Relaxed point defects in HfTa3Cu3O12 (R3c)

Each is one defect in a periodic cell, named by the atoms that it adds and removes. Nearby atoms may have rearranged, and its site needn't be the most stable one. Unless it was free, the lattice is the bulk crystal's, which may come from another functional.

One O vacancy (Cu12Hf4O47Ta12, net moment 6 μB), relaxed in r2SCAN:
75
Lattice="5.2148 9.0323 0 5.2148 -9.0323 0 0 30.1078 -9.3505" pbc="T T T"
O 0.899 25.924 -8.509
O 5.759 19.421 -8.417
O 6.362 22.51 -8.394
O 6.148 25.635 -8.359
O 3.518 26.997 -8.408
Cu 2.493 28.726 -8.353
O 5.94 28.686 -8.353
O 3.529 30.409 -8.386
O 3.529 21.298 -8.267
O 3.163 24.15 -8.35
O 8.662 26.751 -8.308
O 6.25 31.392 -8.346
Cu 7.882 28.595 -7.711
Cu 5.219 24.07 -7.637
Hf 5.173 27.145 -7.152
Ta 2.546 22.617 -7.142
Ta 5.156 17.997 -7.021
Ta 7.718 22.293 -6.864
O 4.048 19.313 -6.199
O 4.311 22.968 -6.196
O 4.584 25.508 -6.075
Cu 5.217 11.939 -5.954
O 4.174 13.642 -6.044
O 6.868 14.886 -6.007
O 4.396 16.529 -6.017
Cu 7.852 16.632 -5.981
O 1.631 18.344 -6.003
O 9.271 19.392 -5.998
O 1.962 21.153 -5.953
O 6.908 23.839 -6.049
O 6.707 18.215 -5.921
O 7.028 20.953 -5.872
Cu 2.517 16.551 -5.381
Hf 5.19 14.994 -4.761
Ta 7.719 10.566 -4.712
Ta 5.217 24.069 -4.721
Ta 2.614 10.524 -4.633
O 6.364 7.316 -3.89
O 8.793 11.864 -3.768
Cu 7.831 13.592 -3.809
O 5.877 4.572 -3.676
O 3.617 6.244 -3.657
O 8.473 9.044 -3.724
O 6.27 16.362 -3.652
O 3.231 9.002 -3.646
O 0.992 10.669 -3.56
O 6.216 10.803 -3.62
O 3.593 11.817 -3.632
O 5.86 13.466 -3.596
O 3.505 15.204 -3.61
Cu 5.199 18.007 -3.615
Cu 2.584 13.602 -2.949
Ta 2.633 7.584 -2.517
Hf 5.087 3.036 -2.429
Ta 7.847 7.604 -2.359
Ta 5.25 12.043 -2.378
O 6.92 3.416 -1.496
O 4.215 -1.127 -1.35
O 9.371 4.273 -1.36
O 1.804 6.144 -1.353
O 7.197 6.097 -1.354
O 6.827 8.855 -1.368
O 6.87 -0.154 -1.328
Cu 7.685 1.635 -1.316
O 4.197 7.564 -1.314
O 4.482 10.57 -1.35
O 4.467 1.571 -1.155
O 1.667 3.153 -1.237
O 4.09 4.42 -1.229
Cu 5.174 5.997 -0.564
Cu 2.618 1.56 -0.468
Ta 2.375 4.797 -0.296
Ta 5.324 0.035 -0.15
Hf 5.116 9.05 -0.161
Ta 7.858 4.563 -0.063
